Relaxed crystal structures

Tl2Ag2SnS4 (Ibam), relaxed in r2SCAN:
{"group": "Ibam", "cell": {"a": 5.774, "b": 11.694, "c": 13.572}, "sites": [["Tl", "8j", 0.2401, 0.1155, 0], ["Sn", "4b", 0.5, 0, 0.25], ["Ag", "8g", 0, 0.2052, 0.25], ["S", "16k", 0.2111, 0.3819, 0.1357]]}

Tl2CdSnS4 (P4/nbm), relaxed in r2SCAN:
{"group": "P4/nbm", "origin": 1, "cell": {"a": 7.892, "c": 6.738}, "sites": [["Tl", "2a", 0, 0, 0], ["Tl", "2b", 0, 0, 0.5], ["Sn", "2c", 0, 0.5, 0], ["Cd", "2d", 0, 0.5, 0.5], ["S", "8m", 0.1655, 0.6655, 0.2343]]}
